Relaxed point defects in In4AsP3 (Amm2)

Each is one defect in a periodic cell, named by the atoms that it adds and removes. Nearby atoms may have rearranged, and its site needn't be the most stable one. Unless it was free, the lattice is the bulk crystal's, which may come from another functional.

One P vacancy (As6In24P17, charge -4, atomic moments summing to 0.5 μB), relaxed in r2SCAN+rVV10:
47
Lattice="8.391 -4.1958 5.935 8.391 -4.1958 -5.935 8.391 8.3916 0" pbc="T T T"
P 12.561 -2.099 -4.473
P 12.539 2.12 -4.532
P 16.74 2.074 -4.538
P 8.498 -2.119 -4.429
In 6.307 -2.199 -3.094
In 14.688 -2.172 -3.051
In 14.651 2.166 -3.062
In 10.48 2.079 -2.992
In 18.707 2.633 -2.841
In 10.625 -2.73 -2.73
As 10.514 -0.145 -1.609
As 18.857 0.139 -1.641
P 14.597 -4.194 -1.489
As 6.319 -0.034 -1.546
As 14.684 0.001 -1.545
P 10.517 4.195 -1.523
P 14.787 4.184 -1.5
In 8.938 -4.321 -0.397
In 12.121 -4.05 -0.313
In 8.399 4.188 -0.061
In 12.656 4.245 -0.054
In 16.748 -8.373 0.005
In 16.718 -4.261 -0.029
In 8.455 -0.064 -0.003
In 4.216 -0.006 0.016
In 12.556 -0.004 0.011
In 16.82 -0.001 0.001
In 20.917 0.063 -0.028
P 12.599 -6.196 1.368
P 8.398 -2.199 1.38
P 16.779 -2.118 1.442
P 8.414 2.078 1.418
P 12.604 2.122 1.431
P 16.809 2.128 1.403
P 12.59 -2.085 1.474
P 12.486 6.302 1.485
In 6.284 -2.001 2.835
In 14.674 -2.062 2.91
In 10.457 -2.032 2.877
In 18.909 2.044 2.854
In 10.505 2.101 2.921
In 14.735 2.061 2.872
As 10.488 -4.195 4.393
P 10.463 0.014 4.423
P 14.682 0.014 4.41
As 14.664 4.226 4.365
In 12.578 -0.036 5.9

One interstitial In atom (As6In25P18, charge +1), relaxed in r2SCAN+rVV10:
49
Lattice="8.391 -4.1958 5.935 8.391 -4.1958 -5.935 8.391 8.3916 0" pbc="T T T"
In 8.412 -4.192 -5.915
P 8.398 -2.084 -4.507
P 12.586 -2.096 -4.526
P 16.787 2.104 -4.491
P 12.632 2.278 -4.391
In 6.297 -2.161 -3.068
In 10.493 -2.15 -3.055
In 14.677 -2.142 -3.053
In 14.74 2.148 -2.996
In 18.818 2.124 -2.988
In 10.537 2.154 -2.968
As 6.283 0.016 -1.604
P 10.48 -4.19 -1.518
P 14.675 -4.181 -1.521
As 10.494 -0.019 -1.542
As 14.686 -0.013 -1.539
As 18.901 -0.022 -1.545
P 10.486 4.214 -1.496
P 14.667 4.203 -1.524
In 12.579 -4.162 -0.052
In 16.808 -4.238 -0.111
In 8.364 0.066 -0.053
In 16.752 4.169 -0.087
In 12.587 0.002 -0.004
In 16.803 0.048 -0.042
In 20.989 0.087 -0.016
In 12.586 4.124 -0.048
In 8.389 4.22 -0.044
In 20.97 -3.948 0.107
In 4.209 -0.254 0.148
P 8.151 -2.085 1.302
P 17.015 -2.1 1.297
P 12.586 -6.241 1.431
P 12.583 -2.091 1.443
P 8.38 2.12 1.425
P 12.589 2.072 1.45
P 16.787 2.108 1.429
P 12.544 6.114 1.56
In 10.214 -2.061 2.669
In 14.956 -2.051 2.669
In 14.694 2.047 2.888
In 18.883 2.038 2.882
In 10.472 2.053 2.874
In 6.242 -2.087 2.982
As 10.488 -4.193 4.372
In 12.583 -2.112 4.362
P 10.507 -0.024 4.355
P 14.69 -0.014 4.396
As 14.713 4.156 4.425

One interstitial In atom (As6In25P18, charge +3), relaxed in r2SCAN+rVV10:
49
Lattice="8.391 -4.1958 5.935 8.391 -4.1958 -5.935 8.391 8.3916 0" pbc="T T T"
In 8.404 -4.14 -5.874
In 12.588 0.192 -5.833
P 12.584 -2.091 -4.523
P 8.376 -2.043 -4.471
P 16.791 2.114 -4.52
P 12.622 2.238 -4.447
In 6.25 -2.115 -3.071
In 10.47 -2.117 -3.039
In 14.701 -2.104 -3.042
In 18.82 2.138 -3.004
In 10.532 2.183 -2.994
In 14.735 2.165 -3.033
As 6.222 0.097 -1.577
P 14.651 4.235 -1.562
P 10.489 -4.168 -1.534
P 14.682 -4.164 -1.541
As 10.489 0.023 -1.549
As 14.675 0.025 -1.537
As 18.912 -0.003 -1.547
P 10.454 4.261 -1.541
In 16.806 -4.264 -0.129
In 12.585 -4.196 -0.067
In 8.371 0.147 -0.055
In 16.808 0.098 -0.056
In 21.016 0.072 -0.052
In 12.561 4.158 -0.105
In 16.742 4.174 -0.122
In 12.577 0.054 -0.001
In 8.385 4.209 -0.042
In 4.189 -0.21 0.222
P 17.018 -2.092 1.236
P 8.152 -2.047 1.244
P 12.583 -6.254 1.412
P 12.588 -2.076 1.45
P 12.592 2.126 1.422
P 16.786 2.147 1.439
P 8.402 2.147 1.459
P 12.553 6.124 1.541
In 10.182 -2.029 2.616
In 15 -2.012 2.62
In 10.523 2.084 2.872
In 14.672 2.076 2.861
In 18.898 2.096 2.857
In 6.263 -2.064 2.967
In 12.589 -2.15 4.256
P 10.55 -0.061 4.328
As 10.515 -4.103 4.384
P 14.661 -0.046 4.357
As 14.754 4.176 4.404

One interstitial In atom (As6In25P18, charge -1), relaxed in r2SCAN+rVV10:
49
Lattice="8.391 -4.1958 5.935 8.391 -4.1958 -5.935 8.391 8.3916 0" pbc="T T T"
P 8.407 -2.106 -4.497
P 12.583 -2.091 -4.527
P 16.791 2.097 -4.462
P 12.673 2.33 -4.279
In 10.511 -2.177 -3.034
In 14.655 -2.155 -3.043
In 6.299 -2.143 -3.045
In 14.781 2.137 -2.951
In 18.839 2.132 -3.004
In 10.578 2.156 -2.902
As 6.263 0.096 -1.684
As 18.927 -0.012 -1.554
P 10.457 -4.223 -1.493
P 14.676 -4.208 -1.517
As 10.49 -0.037 -1.511
As 14.702 -0.033 -1.5
P 10.48 4.229 -1.46
P 14.655 4.2 -1.517
In 16.833 -4.286 -0.143
In 12.576 -4.157 -0.063
In 8.3 0.067 -0.082
In 16.729 4.136 -0.082
In 0.046 -0.016 0.014
In 12.586 -0.043 0.039
In 16.847 -0.002 -0.018
In 20.994 0.071 0.03
In 12.588 4.117 -0.028
In 8.365 4.241 -0.041
In 20.903 -3.868 0.146
In 4.219 -0.206 0.088
P 17.205 -2.18 1.243
P 8.023 -2.107 1.224
P 12.58 -6.232 1.442
P 8.358 2.124 1.419
P 16.78 2.081 1.446
P 12.598 -2.136 1.472
P 12.579 2.06 1.467
P 12.528 6.143 1.522
In 10.146 -2.02 2.534
In 15.064 -1.942 2.547
In 10.442 2.029 2.89
In 14.686 2.011 2.929
In 18.877 2.057 2.916
In 6.204 -2.096 2.969
As 10.494 -4.137 4.336
In 12.594 -1.999 4.279
P 10.492 -0.079 4.301
P 14.659 -0.031 4.445
As 14.708 4.158 4.434

One interstitial In atom (As6In25P18, charge -3), loosely relaxed in r2SCAN+rVV10:
49
Lattice="8.391 -4.1958 5.935 8.391 -4.1958 -5.935 8.391 8.3916 0" pbc="T T T"
P 12.502 -2.047 -4.609
P 8.311 -2.165 -4.533
P 16.9 2.149 -4.487
P 12.676 2.43 -4.128
In 10.445 -2.176 -3.095
In 14.586 -2.071 -3.121
In 6.208 -2.134 -3.05
In 14.87 2.23 -3.007
In 10.363 2.109 -2.865
In 18.897 2.065 -2.93
As 6.286 0.126 -1.719
P 14.637 -4.154 -1.604
As 14.717 0.037 -1.607
P 10.462 -4.194 -1.507
As 10.474 -0.103 -1.486
P 14.662 4.245 -1.485
P 10.402 4.268 -1.471
As 18.679 -0.042 -1.433
In 16.779 -4.394 -0.232
In 12.587 -4.124 -0.071
In 4.182 -0.131 -0.062
In 8.278 0.014 -0.072
In 12.632 -0.027 -0.039
In 20.847 0.023 0.036
In 12.533 4.175 -0.05
In 16.736 4.184 -0.044
In 8.266 4.26 -0.042
In 16.529 -0.278 0.303
In 20.443 -3.753 0.355
P 18.098 -2.491 0.645
P 8.23 -2.094 1.344
P 12.509 -6.218 1.407
P 12.846 -2.09 1.424
P 8.317 2.12 1.376
P 12.513 2.088 1.421
P 16.709 2.107 1.421
P 12.543 6.236 1.474
In 10.464 -2.111 2.481
In 15.743 -1.727 2.697
In 6.24 -2.057 2.907
In 10.393 2.045 2.913
In 14.616 2.103 2.894
In 18.795 2.089 2.884
P 10.491 -0.188 4.134
In 12.948 -1.772 4.223
As 10.451 -4.124 4.291
As 14.577 4.236 4.42
P 14.422 0.356 4.721
In 16.752 4.17 5.856

One interstitial In atom (As6In25P18, charge +2, atomic moments summing to 0.6 μB), relaxed in r2SCAN+rVV10:
49
Lattice="8.391 -4.1958 5.935 8.391 -4.1958 -5.935 8.391 8.3916 0" pbc="T T T"
In 8.408 -4.181 -5.892
In 12.59 0.251 -5.817
P 8.383 -2.074 -4.491
P 12.586 -2.099 -4.545
P 16.784 2.099 -4.494
P 12.623 2.271 -4.392
In 6.273 -2.148 -3.067
In 10.482 -2.147 -3.059
In 14.69 -2.138 -3.06
In 18.816 2.12 -2.985
In 10.523 2.16 -2.964
In 14.738 2.152 -2.996
As 6.253 0.038 -1.582
P 10.49 -4.185 -1.523
P 14.68 -4.178 -1.529
As 10.492 -0.018 -1.546
As 14.676 -0.013 -1.542
As 18.902 -0.029 -1.541
P 10.467 4.23 -1.504
P 14.666 4.217 -1.529
In 16.807 -4.254 -0.114
In 12.586 -4.181 -0.052
In 8.371 0.083 -0.05
In 12.577 4.131 -0.069
In 16.757 4.165 -0.093
In 12.582 0.009 -0.001
In 16.798 0.054 -0.046
In 20.996 0.075 -0.029
In 8.383 4.204 -0.031
In 4.199 -0.266 0.179
P 8.165 -2.079 1.293
P 17.004 -2.105 1.285
P 12.583 -6.253 1.423
P 8.4 2.115 1.442
P 12.592 2.083 1.435
P 16.786 2.111 1.435
P 12.586 -2.093 1.458
P 12.549 6.103 1.567
In 10.213 -2.064 2.662
In 14.961 -2.047 2.66
In 14.683 2.049 2.877
In 18.889 2.048 2.872
In 10.502 2.051 2.875
In 6.257 -2.086 2.985
As 10.501 -4.172 4.386
In 12.585 -2.128 4.364
P 10.535 -0.049 4.36
P 14.673 -0.033 4.39
As 14.729 4.152 4.421

One interstitial In atom (As6In25P18, charge -2, atomic moments summing to 0.6 μB), loosely relaxed in r2SCAN+rVV10:
49
Lattice="8.391 -4.1958 5.935 8.391 -4.1958 -5.935 8.391 8.3916 0" pbc="T T T"
P 8.431 -2.132 -4.503
P 12.589 -2.083 -4.507
P 16.794 2.099 -4.458
P 12.673 2.333 -4.286
In 6.316 -2.141 -3.068
In 10.518 -2.173 -3.027
In 14.648 -2.159 -3.019
In 14.78 2.136 -2.95
In 18.846 2.139 -3.004
In 10.584 2.154 -2.893
As 6.273 0.086 -1.699
As 18.917 -0.014 -1.554
P 10.451 -4.221 -1.488
P 14.683 -4.218 -1.493
As 10.49 -0.041 -1.498
As 14.702 -0.033 -1.492
P 14.655 4.204 -1.524
P 10.476 4.225 -1.449
In 16.852 -4.297 -0.139
In 12.569 -4.148 -0.057
In 8.295 0.082 -0.082
In 16.72 4.137 -0.081
In 12.591 -0.043 0.04
In 16.841 -0.006 -0.009
In 20.989 0.077 0.022
In 12.593 4.127 -0.028
In 8.354 4.244 -0.036
In 8.442 8.362 -0.004
In 4.216 -0.177 0.075
In 20.892 -3.877 0.15
P 17.22 -2.19 1.246
P 8.007 -2.099 1.215
P 12.579 -6.239 1.448
P 8.347 2.124 1.436
P 16.773 2.076 1.444
P 12.597 -2.131 1.478
P 12.587 2.06 1.462
P 12.533 6.158 1.515
In 10.136 -2.026 2.529
In 15.065 -1.938 2.545
In 10.446 2.039 2.875
In 14.688 2.008 2.922
In 18.87 2.049 2.908
In 6.202 -2.093 2.975
As 10.488 -4.15 4.314
In 12.594 -2 4.278
P 10.497 -0.071 4.285
P 14.651 -0.024 4.447
As 14.703 4.147 4.431

One interstitial As atom (As7In24P18, charge +1), relaxed in r2SCAN+rVV10:
49
Lattice="8.391 -4.1958 5.935 8.391 -4.1958 -5.935 8.391 8.3916 0" pbc="T T T"
In 12.593 -0.126 -4.951
P 8.458 -2.16 -4.482
P 16.746 2.091 -4.522
P 12.594 2.227 -4.302
P 12.625 -2.414 -4.018
In 6.304 -2.118 -3.088
In 18.874 2.112 -3.107
In 14.754 2.19 -2.958
In 10.434 2.182 -2.931
In 10.382 -2.274 -2.835
In 14.853 -2.243 -2.817
As 18.895 -0.023 -1.607
As 6.277 0.051 -1.627
As 10.458 -0.018 -1.53
As 14.733 0.009 -1.521
P 10.364 4.252 -1.493
P 14.662 4.251 -1.537
P 10.457 -4.35 -1.445
P 14.839 -4.337 -1.431
In 12.635 -4.281 -0.088
In 17.019 -4.329 -0.081
In 12.589 -0.037 -0.054
In 20.975 -0.042 -0.063
In 16.719 4.113 -0.067
In 8.217 4.213 -0.068
In 12.533 4.259 -0.114
In 8.328 0.001 -0.048
In 16.842 0.01 -0.014
In 4.204 0.106 -0.031
P 12.598 -2.161 1.323
P 16.963 -2.168 1.294
P 8.25 -2.147 1.301
P 12.58 2.131 1.287
P 4.173 -2.053 1.371
P 20.978 2.034 1.42
P 8.308 2.105 1.382
P 16.803 2.082 1.439
In 10.368 -2.159 2.621
In 14.822 -2.149 2.622
In 10.484 2.158 2.694
In 14.639 2.138 2.753
In 6.243 -2.085 2.861
In 18.893 2.086 2.898
P 10.486 -0.009 4.026
P 14.679 -0.015 4.084
As 10.488 -4.133 4.354
As 14.685 4.171 4.363
As 12.567 -0.969 4.539
In 16.79 4.169 5.893

One interstitial As atom (As7In24P18, charge +3), relaxed in r2SCAN+rVV10:
49
Lattice="8.391 -4.1958 5.935 8.391 -4.1958 -5.935 8.391 8.3916 0" pbc="T T T"
In 8.446 -4.19 -5.765
P 8.439 -2.055 -4.458
P 12.618 -2.052 -4.456
P 12.633 2.046 -4.454
P 16.814 2.045 -4.475
In 6.353 -2.145 -3.016
In 10.526 -2.105 -3.019
In 14.71 -2.089 -2.991
In 10.535 2.103 -3
In 14.729 2.127 -3.027
In 18.887 2.16 -3.016
P 10.563 -4.173 -1.545
P 14.707 -4.138 -1.482
As 6.324 -0.025 -1.504
As 10.545 -0.018 -1.486
As 14.751 0.039 -1.488
As 18.966 0.046 -1.504
P 10.532 4.143 -1.484
P 14.681 4.188 -1.545
In 8.425 -4.187 -0.226
In 12.611 -4.175 -0.032
In 16.808 -4.19 -0.033
In 16.854 -0.112 0.006
In 12.644 -0.001 0.022
In 8.441 0.08 0.006
In 8.435 4.167 -0.034
In 12.633 4.167 -0.035
In 20.957 -0.046 0.129
In 4.355 0.029 0.152
P 12.7 -6.274 1.419
P 12.676 -2.099 1.446
P 12.567 2.098 1.445
P 12.553 6.267 1.429
P 8.401 -2.15 1.498
P 16.833 -2.136 1.497
P 8.41 2.112 1.5
P 16.839 2.163 1.477
As 8.472 -4.214 2.944
In 14.738 -2.075 2.939
In 6.181 -1.933 2.931
In 10.646 -1.893 2.901
In 14.601 1.927 2.895
In 19.075 1.923 2.917
In 10.503 2.099 2.938
As 10.56 -4.173 4.384
As 14.716 4.201 4.378
P 14.729 -0.04 4.453
P 10.523 0.064 4.464
In 12.628 -0.001 5.895

One interstitial As atom (As7In24P18, charge -1), relaxed in r2SCAN+rVV10:
49
Lattice="8.391 -4.1958 5.935 8.391 -4.1958 -5.935 8.391 8.3916 0" pbc="T T T"
P 11.498 -2.303 -5.135
P 8.063 -2.078 -4.489
P 16.825 2.132 -4.489
P 12.653 2.378 -4.497
As 12.932 -1.044 -3.812
In 10.141 -2.323 -3.06
In 15.047 -2.164 -3.038
In 6.092 -2.04 -2.951
In 10.572 2.106 -3.036
In 18.905 2.121 -3.016
In 14.728 2.188 -3.01
As 10.5 -0.104 -1.626
P 10.515 -4.237 -1.469
P 14.803 -4.181 -1.521
As 14.837 0.036 -1.514
As 18.924 -0.008 -1.526
P 10.558 4.189 -1.537
P 14.729 4.261 -1.503
As 6.267 0.068 -1.412
In 12.667 -4.072 -0.083
In 12.644 -0.039 -0.117
In 16.758 -8.354 0.006
In 16.895 -4.214 -0.01
In 8.428 -4.14 -0.008
In 4.116 -0.184 0.04
In 8.483 0.018 -0.021
In 21.007 0.22 -0.003
In 8.478 4.239 -0.048
In 12.639 4.154 -0.042
In 16.857 0.01 0.05
P 12.49 -6.119 1.436
P 12.643 2.04 1.374
P 8.637 2.127 1.389
P 16.781 2.13 1.395
P 16.848 -2.107 1.467
P 8.494 -2.049 1.474
P 12.642 -2.042 1.45
P 12.649 6.184 1.506
In 14.711 2.091 2.825
In 6.392 -2.051 2.911
In 14.732 -2.063 2.911
In 10.634 2.022 2.924
In 18.799 2.034 2.861
In 10.585 -2.06 2.986
P 14.834 0.056 4.328
As 10.432 -4.278 4.355
As 14.689 4.196 4.374
P 10.642 0.028 4.483
In 12.847 0.306 5.864

One interstitial As atom (As7In24P18, charge -3), loosely relaxed in r2SCAN+rVV10:
49
Lattice="8.391 -4.1958 5.935 8.391 -4.1958 -5.935 8.391 8.3916 0" pbc="T T T"
P 11.501 -2.246 -5.196
P 8.077 -2.116 -4.485
P 16.801 2.13 -4.492
P 12.659 2.409 -4.509
As 12.933 -0.887 -3.792
In 14.754 -2.694 -3.547
In 10.192 -2.322 -3.087
In 10.559 2.132 -3.071
In 6.07 -2.069 -2.993
In 14.712 2.144 -2.971
In 18.881 2.075 -3.022
As 10.582 -0.098 -1.664
As 14.813 -0.127 -1.669
P 10.527 4.209 -1.57
P 10.511 -4.251 -1.488
As 6.314 0.034 -1.501
As 18.905 -0.029 -1.494
P 14.699 4.253 -1.499
P 14.795 -4.181 -1.435
In 12.659 -4.078 -0.054
In 8.542 0.039 -0.102
In 12.723 -0.008 -0.126
In 12.585 4.133 -0.054
In 16.874 -4.207 0.044
In 8.411 -4.116 -0.016
In 16.758 0.058 0.007
In 21.008 0.255 0
In 8.472 4.231 -0.041
In 4.734 0.048 0.618
P 12.6 -2.023 1.447
P 12.608 2.037 1.401
P 8.598 2.122 1.367
P 16.781 2.16 1.414
P 12.431 -6.113 1.464
P 16.827 -2.062 1.457
P 8.456 -2.024 1.459
P 12.599 6.118 1.505
In 14.693 2.121 2.827
In 14.709 -2.067 2.889
In 6.339 -2.026 2.932
In 10.561 2.01 2.934
In 10.527 -2.123 3.003
In 18.757 2.187 2.976
P 14.825 0.062 4.317
As 14.72 4.202 4.397
P 10.598 0.009 4.488
As 10.702 -4.202 4.585
In 12.811 0.333 5.826
In 8.456 -4.171 5.894

One interstitial As atom (As7In24P18, charge +2, atomic moments summing to 0.5 μB), loosely relaxed in r2SCAN+rVV10:
49
Lattice="8.391 -4.1958 5.935 8.391 -4.1958 -5.935 8.391 8.3916 0" pbc="T T T"
In 8.433 -4.205 -5.85
P 8.431 -2.091 -4.465
P 12.627 -2.057 -4.453
P 12.606 2.093 -4.461
P 16.796 2.072 -4.462
In 6.336 -2.136 -3.031
In 10.524 -2.111 -3.03
In 14.707 -2.111 -2.977
In 10.528 2.119 -3.003
In 14.696 2.133 -3.034
In 18.87 2.138 -3.008
P 10.549 -4.176 -1.544
P 14.682 -4.16 -1.467
As 6.333 -0.025 -1.501
As 10.562 -0.009 -1.505
As 14.726 0.034 -1.495
As 18.939 0.028 -1.495
P 14.629 4.198 -1.546
P 10.5 4.136 -1.447
In 8.391 -4.194 -0.267
In 12.585 -4.187 -0.005
In 16.775 -4.207 -0.007
In 16.83 -0.132 -0.012
In 12.638 0.01 0.039
In 21.032 -0.026 0.032
In 8.462 0.094 -0.022
In 8.39 4.18 -0.002
In 12.602 4.176 0.008
In 4.367 0.01 0.165
P 12.664 -6.291 1.426
P 16.809 2.096 1.438
P 8.376 -2.085 1.469
P 12.658 -2.094 1.458
P 16.812 -2.14 1.508
P 8.407 2.104 1.504
P 12.589 2.095 1.475
P 12.569 6.267 1.478
As 8.831 -4.189 2.643
In 19.065 1.905 2.939
In 14.658 2.001 2.925
In 10.508 2.101 2.938
In 14.722 -2.063 2.957
In 6.23 -2.006 2.971
In 10.657 -1.88 2.951
As 14.732 4.186 4.413
As 10.61 -4.178 4.462
P 14.705 -0.017 4.457
P 10.504 0.081 4.496
In 12.621 0.022 5.926

One interstitial As atom (As7In24P18, charge -2, atomic moments summing to 0.5 μB), loosely relaxed in r2SCAN+rVV10:
49
Lattice="8.391 -4.1958 5.935 8.391 -4.1958 -5.935 8.391 8.3916 0" pbc="T T T"
P 11.439 -2.241 -5.204
P 8.044 -2.09 -4.499
P 16.817 2.136 -4.486
P 12.652 2.399 -4.495
As 12.886 -0.928 -3.787
In 14.814 -2.544 -3.406
In 10.136 -2.313 -3.078
In 10.55 2.138 -3.054
In 6.051 -2.07 -2.979
In 18.894 2.097 -3.018
In 14.723 2.153 -2.985
As 10.573 -0.098 -1.659
As 14.829 -0.117 -1.665
P 10.531 4.214 -1.554
P 10.501 -4.236 -1.488
P 14.786 -4.216 -1.475
As 6.333 0.038 -1.464
As 18.93 -0.027 -1.519
P 14.708 4.25 -1.501
In 12.649 -4.072 -0.07
In 8.554 0.017 -0.067
In 12.722 -0.017 -0.133
In 12.604 4.176 -0.055
In 16.879 -4.193 0.014
In 8.412 -4.123 -0.01
In 16.798 0.034 -0.008
In 21.012 0.243 0.002
In 8.469 4.241 -0.039
In 4.605 0.064 0.508
P 12.432 -6.112 1.449
P 12.62 -2.026 1.442
P 8.607 2.118 1.367
P 12.618 2.056 1.369
P 16.77 2.138 1.393
P 16.824 -2.071 1.456
P 8.465 -2.042 1.48
P 12.644 6.167 1.532
In 14.69 2.089 2.816
In 14.712 -2.067 2.904
In 10.588 2.011 2.917
In 18.75 2.152 2.944
In 6.371 -2.102 2.966
In 10.553 -2.118 2.998
P 14.817 0.053 4.333
As 14.731 4.148 4.418
As 10.679 -4.23 4.54
P 10.607 0.014 4.473
In 12.804 0.337 5.836
In 8.47 -4.159 5.911

One interstitial P atom (As6In24P19, charge +1), loosely relaxed in r2SCAN+rVV10:
49
Lattice="8.391 -4.1958 5.935 8.391 -4.1958 -5.935 8.391 8.3916 0" pbc="T T T"
P 8.423 -2.132 -4.473
P 12.581 -2.144 -4.471
P 12.558 2.022 -4.522
P 16.774 2.102 -4.504
In 6.186 -2.054 -3.223
In 14.735 -2.101 -3.116
In 18.853 1.962 -3.085
In 14.655 2.139 -3.095
In 10.498 2.047 -3.034
In 10.526 -2.258 -2.947
P 14.468 4.258 -1.688
P 14.938 -4.179 -1.62
As 18.779 -0.14 -1.579
As 6.242 -0.011 -1.593
As 14.675 0.015 -1.58
P 10.264 -4.449 -1.5
As 10.485 -0.08 -1.506
P 10.411 4.091 -1.506
In 20.889 -0.154 -0.108
In 16.474 4.174 -0.136
In 12.498 4.269 -0.076
In 16.974 -4.243 -0.038
In 13.264 -3.463 0.003
In 8.334 -0.079 -0.041
In 4.17 -0.005 -0.013
In 16.726 -0.025 0.014
In 12.603 0.224 -0.034
In 8.39 4.199 0.01
P 11.184 -4.66 0.494
P 20.719 1.987 1.287
P 8.341 -2.165 1.397
P 4.176 -2.079 1.445
P 16.821 -2.136 1.429
P 8.398 2.042 1.364
P 16.677 2.089 1.401
P 12.559 2.241 1.451
P 12.785 -1.675 1.633
In 10.527 -2.227 2.746
In 6.262 -2.12 2.9
In 10.454 1.933 2.86
In 18.73 1.924 2.943
In 14.638 2.046 2.906
In 14.867 -1.966 3.048
P 10.564 -0.14 4.326
As 10.489 -4.273 4.361
As 14.673 4.178 4.425
P 14.715 0.062 4.504
In 8.41 -4.2 5.918
In 12.577 -0.071 5.881

One interstitial P atom (As6In24P19, charge +3), relaxed in r2SCAN+rVV10:
49
Lattice="8.391 -4.1958 5.935 8.391 -4.1958 -5.935 8.391 8.3916 0" pbc="T T T"
P 8.328 -2.107 -4.52
P 16.835 2.082 -4.516
P 12.604 -1.956 -4.43
P 12.561 1.947 -4.407
In 10.363 -2.282 -3.072
In 14.844 -2.283 -3.053
In 10.324 2.28 -3.055
In 14.814 2.288 -3.051
In 6.262 -2.103 -3.023
P 12.611 -0.016 -3.045
In 18.908 2.104 -3.031
As 10.55 0.012 -1.659
As 14.63 0.006 -1.636
P 10.494 -4.25 -1.516
P 14.691 -4.261 -1.515
As 6.339 0.049 -1.537
As 18.865 -0.038 -1.524
P 10.467 4.252 -1.514
P 14.681 4.253 -1.502
In 12.591 -4.241 -0.07
In 16.791 -4.233 -0.061
In 8.37 4.205 -0.062
In 12.572 4.197 -0.071
In 16.786 4.192 -0.07
In 4.232 -0.064 0.004
In 20.982 0.029 0.002
In 8.401 8.377 -0.008
In 8.361 -0.051 0.063
In 12.586 -0.001 0.138
In 16.845 0.035 0.075
P 12.571 -2.162 1.424
P 8.403 -2.147 1.44
P 16.699 -2.117 1.378
P 8.472 2.1 1.38
P 12.591 2.135 1.443
P 16.774 2.138 1.44
P 20.958 2.089 1.468
P 12.604 6.263 1.454
In 6.3 -2.102 2.901
In 10.488 -2.081 2.878
In 14.652 -2.039 2.875
In 10.509 2.046 2.891
In 14.684 2.081 2.875
In 18.868 2.103 2.911
As 10.518 -4.162 4.427
P 10.444 -0.017 4.355
P 14.719 0.016 4.352
As 14.69 4.162 4.419
In 12.58 -0.004 5.666

One interstitial P atom (As6In24P19, charge -1), loosely relaxed in r2SCAN+rVV10:
49
Lattice="8.391 -4.1958 5.935 8.391 -4.1958 -5.935 8.391 8.3916 0" pbc="T T T"
P 16.652 2.016 -4.74
P 12.676 -2.058 -4.577
P 8.383 -2.016 -4.598
P 12.609 2.178 -4.522
In 18.828 2.116 -3.451
In 10.565 -2.07 -3.215
In 14.719 -2.1 -3.073
In 10.513 2.137 -3.075
In 14.739 2.175 -3.067
In 6.463 -2.246 -2.924
P 9.704 -4.187 -2.33
As 6.365 0.003 -1.587
As 10.526 -0.018 -1.58
As 14.704 0.032 -1.569
As 18.883 0.152 -1.629
P 14.651 -4.126 -1.533
P 10.497 4.161 -1.523
P 14.803 4.118 -1.405
P 10.615 -5.039 -0.539
In 8.334 4.111 -0.169
In 16.762 -4.14 -0.115
In 4.245 0.037 -0.083
In 12.627 4.156 -0.114
In 20.961 -4.131 -0.028
In 8.43 0.009 -0.024
In 12.609 0.062 -0.024
In 16.812 0.093 -0.035
In 20.939 0.142 -0.001
In 12.765 -4.136 0.179
In 16.789 4.162 0.323
P 4.273 -2.093 1.309
P 16.823 -2.051 1.369
P 8.418 2.099 1.411
P 12.548 2.125 1.445
P 8.377 -2.007 1.524
P 12.628 -1.986 1.478
P 12.738 -6.314 1.625
P 16.678 1.986 1.647
In 14.747 -2.053 2.842
In 6.236 -2.003 2.923
In 10.52 -2.022 2.916
In 18.909 2.029 2.903
In 10.473 2.119 2.937
In 14.565 2.007 2.986
As 10.493 -4.185 4.373
P 14.609 -0.075 4.403
P 10.501 0.038 4.418
As 14.634 4.23 4.371
In 8.361 -4.149 5.885

One interstitial P atom (As6In24P19, charge -3), loosely relaxed in r2SCAN+rVV10:
49
Lattice="8.391 -4.1958 5.935 8.391 -4.1958 -5.935 8.391 8.3916 0" pbc="T T T"
P 8.492 -2.128 -4.46
P 16.75 2.123 -4.435
P 12.604 -0.108 -4.22
P 12.597 2.088 -4.216
P 12.65 -3.415 -3.677
In 10.706 -1.899 -3.154
In 14.512 -1.836 -3.156
In 18.956 2.299 -3.067
In 6.355 -2.178 -3.043
In 14.737 2.219 -2.857
In 10.465 2.2 -2.837
As 6.329 -0.007 -1.62
As 18.891 0.084 -1.568
P 10.432 -4.075 -1.479
P 14.753 -4.051 -1.462
As 10.426 0.031 -1.379
As 14.743 0.061 -1.371
P 10.479 4.272 -1.427
P 14.689 4.255 -1.402
In 4.182 0.559 -0.232
In 12.591 -4.237 -0.094
In 16.819 -4.272 -0.041
In 8.422 -4.193 0.01
In 20.971 -0.166 -0.004
In 25.146 -0.011 0.002
In 8.331 4.266 -0.045
In 12.577 -0.064 0.073
In 8.29 0.011 0.075
In 16.869 0.002 0.078
In 12.568 4.172 0.074
P 4.165 -2.018 1.277
P 16.934 -2.144 1.432
P 21.028 2.002 1.412
P 8.287 2.18 1.421
P 12.585 -2.174 1.495
P 8.262 -2.1 1.474
P 12.551 2.051 1.487
P 16.833 2.11 1.481
In 14.809 -2.061 2.809
In 10.384 -2.039 2.844
In 6.126 -1.879 2.91
In 10.389 2.128 2.877
In 14.696 2.132 2.872
In 18.95 2.052 2.902
As 10.42 -4.196 4.342
P 10.417 0.044 4.293
P 14.782 0.041 4.259
As 14.656 4.276 4.378
In 12.607 -0.862 5.283
